Relaxed structures: Pm-3m YAg(100) on Fddd TiGe2(010)

5 cells of YAg(100) on 3 of TiGe2(010), with [011] along [101]; the film is strained by +2.3% and −1.3% in the plane and −0.4% along its normal. The learned potential PET-MAD placed the film on the substrate, for up to three pairs of terminations. DFT then relaxed up to 6 Å on each side of the interface, with the rest of the substrate held and the rest of the film rigid, and the same atoms of each slab alone.

The interface (20 Ag, 36 Ge, 18 Ti and 20 Y atoms), relaxed in r2SCAN+rVV10:
94
Lattice="-2.5078 4.3698 0 -12.5391 -4.3698 0 0 0 40.32" pbc="T T F"
Ge -13.781 -2.179 7.139
Ge -8.766 -2.179 7.139
Ge -6.258 2.191 7.139
Ti -15.041 0.001 7.854
Ti -10.025 0.001 7.854
Ti -5.01 0.001 7.854
Ge -11.276 -2.186 8.35
Ge -8.768 2.184 8.35
Ge -3.752 2.184 8.35
Ge -12.535 -0.005 8.961
Ge -7.52 -0.005 8.961
Ge -2.504 -0.005 8.961
Ti -8.778 -2.186 9.908
Ti -6.27 2.184 9.908
Ti -1.254 2.184 9.908
Ge -15.045 0 10.581
Ge -10.029 0 10.581
Ge -5.013 0 10.581
Ge -11.288 -2.185 11.222
Ge -6.272 -2.185 11.222
Ge -3.764 2.185 11.222
Ti -12.54 0.002 11.946
Ti -7.524 0.002 11.946
Ti -2.508 0.002 11.946
Ge -8.777 -2.185 12.68
Ge -6.27 2.185 12.68
Ge -1.254 2.185 12.68
Ge -10.031 0 13.409
Ge -5.016 0 13.409
Ge 0 0 13.409
Ti -11.286 -2.184 14.114
Ti -8.786 2.175 14.088
Ti -3.754 2.196 14.088
Ge -7.543 -0.031 14.782
Ge -2.489 0.033 14.782
Ge -12.539 0.001 14.913
Ge -6.27 2.186 15.443
Ge -13.709 -2.188 15.572
Ge -8.862 -2.178 15.572
Ti -5.016 0.002 16.297
Ti -14.981 0.013 16.457
Ti -10.1 -0.01 16.457
Ge -8.714 2.098 16.865
Ge -3.827 2.276 16.866
Ge -7.312 -0.171 17.632
Ge -2.719 0.174 17.629
Ge -11.287 -2.183 17.743
Ge -12.541 0.002 17.816
Ti -6.27 2.187 18.168
Ti -8.743 -2.176 18.287
Ti -1.292 2.181 18.288
Ge -5.017 0.003 19.291
Ge -8.885 0.932 19.262
Ge -3.661 3.44 19.265
Y -11.614 -3.839 20.373
Y -10.962 -0.528 20.374
Y -7.304 -1.154 20.788
Y -2.73 1.158 20.79
Y -6.278 2.185 21.044
Ag -9.503 -2.608 22.355
Ag -13.067 -1.756 22.354
Ag -8.674 0.895 22.607
Ag -3.898 3.462 22.62
Ag -5.009 0.008 22.745
Y -11.742 -3.909 24.224
Y -10.839 -0.461 24.228
Y -7.326 -1.307 24.35
Y -2.709 1.309 24.356
Y -6.276 2.184 24.427
Ag -9.534 -2.622 26.131
Ag -13.045 -1.748 26.131
Ag -5.02 0 26.131
Ag -8.531 0.874 26.131
Ag -4.017 3.496 26.131
Y -11.791 -3.933 27.928
Y -7.277 -1.311 27.928
Y -10.788 -0.437 27.928
Y -2.763 1.311 27.928
Y -6.274 2.185 27.928
Ag -9.53 -2.618 29.704
Ag -13.041 -1.744 29.704
Ag -5.016 0.004 29.704
Ag -8.527 0.878 29.704
Ag -4.013 3.5 29.704
Y -11.792 -3.935 31.52
Y -7.278 -1.313 31.52
Y -10.789 -0.439 31.52
Y -2.764 1.309 31.52
Y -6.274 2.183 31.52
Ag -9.534 -2.622 33.218
Ag -13.045 -1.748 33.218
Ag -5.02 0 33.218
Ag -8.531 0.874 33.218
Ag -4.017 3.496 33.218

The strained slab of Pm-3m YAg(100) alone (20 Ag and 20 Y atoms), relaxed in r2SCAN+rVV10:
40
Lattice="-2.5078 4.3698 0 -12.5391 -4.3698 0 0 0 25.6" pbc="T T F"
Y -11.788 -3.932 6.626
Y -7.275 -1.311 6.625
Y -10.787 -0.438 6.627
Y -2.761 1.31 6.625
Y -6.272 2.185 6.627
Ag -9.53 -2.621 8.228
Ag -13.046 -1.749 8.228
Ag -5.019 0 8.229
Ag -8.529 0.873 8.226
Ag -4.013 3.496 8.225
Y -11.79 -3.934 10.105
Y -7.276 -1.312 10.105
Y -10.787 -0.438 10.105
Y -2.762 1.31 10.104
Y -6.272 2.184 10.105
Ag -9.533 -2.623 11.905
Ag -13.044 -1.75 11.905
Ag -5.019 -0.002 11.905
Ag -8.53 0.872 11.905
Ag -4.016 3.494 11.905
Y -11.79 -3.934 13.702
Y -7.276 -1.313 13.702
Y -10.787 -0.439 13.702
Y -2.762 1.309 13.702
Y -6.273 2.183 13.702
Ag -9.53 -2.619 15.478
Ag -13.041 -1.745 15.478
Ag -5.016 0.002 15.478
Ag -8.527 0.876 15.478
Ag -4.012 3.498 15.478
Y -11.791 -3.937 17.294
Y -7.277 -1.315 17.294
Y -10.788 -0.441 17.294
Y -2.763 1.307 17.294
Y -6.274 2.181 17.294
Ag -9.534 -2.623 18.992
Ag -13.045 -1.749 18.992
Ag -5.019 -0.001 18.992
Ag -8.53 0.873 18.992
Ag -4.016 3.494 18.992

The interface (20 Ag, 36 Ge, 18 Ti and 20 Y atoms), relaxed in r2SCAN+rVV10:
94
Lattice="-2.5078 4.3698 0 -12.5391 -4.3698 0 0 0 40.32" pbc="T T F"
Ge -13.781 -2.179 7.44
Ge -8.766 -2.179 7.44
Ge -6.258 2.191 7.44
Ti -15.041 0.001 8.155
Ti -10.025 0.001 8.155
Ti -5.01 0.001 8.155
Ge -11.276 -2.186 8.652
Ge -8.768 2.184 8.652
Ge -3.752 2.184 8.652
Ge -12.535 -0.005 9.262
Ge -7.52 -0.005 9.262
Ge -2.504 -0.005 9.262
Ti -8.778 -2.186 10.21
Ti -6.27 2.184 10.21
Ti -1.254 2.184 10.21
Ge -15.045 0 10.882
Ge -10.029 0 10.882
Ge -5.013 0 10.882
Ge -11.288 -2.185 11.523
Ge -6.272 -2.185 11.523
Ge -3.764 2.185 11.523
Ti -12.54 0.002 12.247
Ti -7.524 0.002 12.247
Ti -2.508 0.002 12.247
Ge -8.777 -2.185 12.981
Ge -6.27 2.185 12.981
Ge -1.254 2.185 12.981
Ge -10.031 0 13.71
Ge -5.016 0 13.71
Ge 0 0 13.71
Ti -11.285 -2.183 14.443
Ti -6.272 -2.183 14.437
Ti -3.765 2.184 14.437
Ge -12.544 0.004 15.142
Ge -7.525 0.001 15.141
Ge -2.499 0.005 15.121
Ge -13.792 -2.177 15.835
Ge -8.778 -2.177 15.833
Ge -6.27 2.18 15.813
Ti -12.537 -4.362 16.597
Ti -10.044 -0.007 16.59
Ti -5.008 0.007 16.588
Ge -8.775 2.183 17.317
Ge -11.298 -2.184 17.356
Ge -3.751 2.196 17.352
Ge -2.506 0.013 17.897
Ge -12.566 -0.008 17.965
Ge -7.525 0.001 18.141
Ti -6.231 2.162 18.52
Ti -8.805 -2.17 18.555
Ti -1.254 2.163 18.59
Ge -4.948 -0.109 19.334
Ge -10.018 0.122 19.32
Ge -2.594 4.319 19.412
Ag -6.28 -2.172 20.404
Ag -2.412 0.106 20.606
Ag -12.904 -0.323 20.658
Ag -10.207 -1.752 20.937
Ag -5.468 1.592 21.095
Y -7.788 -0.11 21.979
Y -3.062 2.64 22.14
Y -12.373 -2.853 22.255
Y -10.972 0.829 22.371
Y -4.463 -0.856 22.452
Ag -10.06 -1.496 24.014
Ag -13.319 -0.471 23.992
Ag -2.078 0.317 24.009
Ag -5.429 1.402 24.064
Ag -6.476 -2.256 24.188
Y -12.239 -2.686 25.87
Y -4.214 -0.938 25.87
Y -7.724 -0.064 25.87
Y -11.236 0.81 25.87
Y -3.21 2.558 25.87
Ag -6.471 -2.249 27.667
Ag -9.982 -1.375 27.667
Ag -13.492 -0.501 27.667
Ag -1.956 0.373 27.667
Ag -5.468 1.247 27.667
Y -12.237 -2.685 29.455
Y -4.213 -0.938 29.455
Y -7.723 -0.064 29.455
Y -11.234 0.81 29.455
Y -3.209 2.558 29.455
Ag -6.469 -2.245 31.317
Ag -9.98 -1.371 31.317
Ag -13.491 -0.497 31.317
Ag -1.955 0.377 31.317
Ag -5.466 1.251 31.317
Y -12.236 -2.683 32.961
Y -4.211 -0.935 32.961
Y -7.722 -0.061 32.961
Y -11.233 0.813 32.961
Y -3.208 2.561 32.961

The strained slab of Pm-3m YAg(100) alone (20 Ag and 20 Y atoms), relaxed in r2SCAN+rVV10:
40
Lattice="-2.5078 4.3698 0 -12.5391 -4.3698 0 0 0 25.6" pbc="T T F"
Ag -6.487 -2.244 6.627
Ag -9.99 -1.37 6.628
Ag -13.495 -0.486 6.627
Ag -1.974 0.373 6.627
Ag -5.47 1.259 6.628
Y -12.25 -2.679 8.306
Y -4.226 -0.932 8.307
Y -7.734 -0.057 8.308
Y -11.244 0.817 8.309
Y -3.218 2.565 8.307
Ag -1.973 0.374 10.15
Ag -6.482 -2.242 10.152
Ag -9.994 -1.372 10.15
Ag -13.498 -0.49 10.151
Ag -5.472 1.256 10.15
Y -12.249 -2.68 11.902
Y -4.224 -0.932 11.902
Y -7.735 -0.058 11.902
Y -11.246 0.815 11.902
Y -3.221 2.563 11.902
Ag -6.481 -2.243 13.699
Ag -9.992 -1.369 13.699
Ag -13.503 -0.495 13.699
Ag -1.967 0.379 13.699
Ag -5.478 1.252 13.699
Y -12.248 -2.68 15.487
Y -4.223 -0.932 15.487
Y -7.734 -0.058 15.487
Y -11.245 0.816 15.487
Y -3.22 2.564 15.487
Ag -6.479 -2.24 17.35
Ag -9.99 -1.366 17.35
Ag -13.501 -0.492 17.35
Ag -1.965 0.382 17.35
Ag -5.476 1.256 17.35
Y -12.246 -2.678 18.993
Y -4.221 -0.93 18.993
Y -7.732 -0.056 18.993
Y -11.243 0.818 18.993
Y -3.218 2.566 18.993
